Relaxed crystal structures

SrNb2O6 (C2/m), relaxed in r2SCAN:
{"group": "C2/m", "cell": {"a": 9.989, "b": 3.868, "c": 7.54, "beta": 114.57}, "sites": [["Sr", "2a", 0, 0, 0], ["Nb", "4i", 0.8223, 0, 0.3785], ["O", "4i", 0.9847, 0, 0.3225], ["O", "4i", 0.6733, 0, 0.1375], ["O", "4i", 0.3, 0, 0.4342]]}

SrNbO3F (Cmc21), relaxed in PBEsol:
{"group": "Cmc2_1", "cell": {"a": 3.917, "b": 15.203, "c": 5.733}, "sites": [["Sr", "4a", 0.5, 0.3304, 0.455], ["Nb", "4a", 0, 0.4153, 0.0279], ["F", "4a", 0, 0.3398, 0.7083], ["O", "4a", 0, 0.3059, 0.1802], ["O", "4a", 0, 0.4761, 0.3098], ["O", "4a", 0.5, 0.4136, -0.0109]]}

SrBi2O2F4 (I4/mmm), relaxed in PBEsol:
{"group": "I4/mmm", "cell": {"a": 3.995, "c": 17.263}, "sites": [["Sr", "2a", 0, 0, 0], ["Bi", "4e", 0, 0, 0.3216], ["O", "4d", 0, 0.5, 0.25], ["F", "8g", 0, 0.5, 0.0844]]}

SrNb2O6 (P-3), relaxed in r2SCAN:
{"group": "P-3", "cell": {"a": 5.322, "c": 5.299}, "sites": [["Sr", "1a", 0, 0, 0], ["Nb", "2d", "1/3", "2/3", 0.5395], ["O", "6g", 0.3787, -0.0039, 0.2925]]}

SrV2O6 (C2/m), relaxed in PBEsol:
{"group": "C2/m", "cell": {"a": 11.119, "b": 3.682, "c": 7.296, "beta": 101.06}, "sites": [["Sr", "2a", 0, 0, 0], ["V", "4i", 0.749, 0, 0.33], ["O", "4i", 0.8729, 0, 0.2432], ["O", "4i", 0.6262, 0, 0.1557], ["O", "4i", 0.2401, 0, 0.3984]]}

SrNbVO6 (Cm), relaxed in r2SCAN:
{"group": "Cm", "cell": {"a": 9.591, "b": 3.764, "c": 7.46, "beta": 112.57}, "sites": [["Sr", "2a", 0, 0, 0], ["Nb", "2a", 0.8242, 0, 0.3807], ["V", "2a", 0.1828, 0, 0.6276], ["O", "2a", 0.9947, 0, 0.3272], ["O", "2a", 0.6789, 0, 0.1365], ["O", "2a", 0.3069, 0, 0.4495], ["O", "2a", 0.0279, 0, 0.6805], ["O", "2a", 0.3217, 0, 0.8463], ["O", "2a", 0.6999, 0, 0.5747]]}
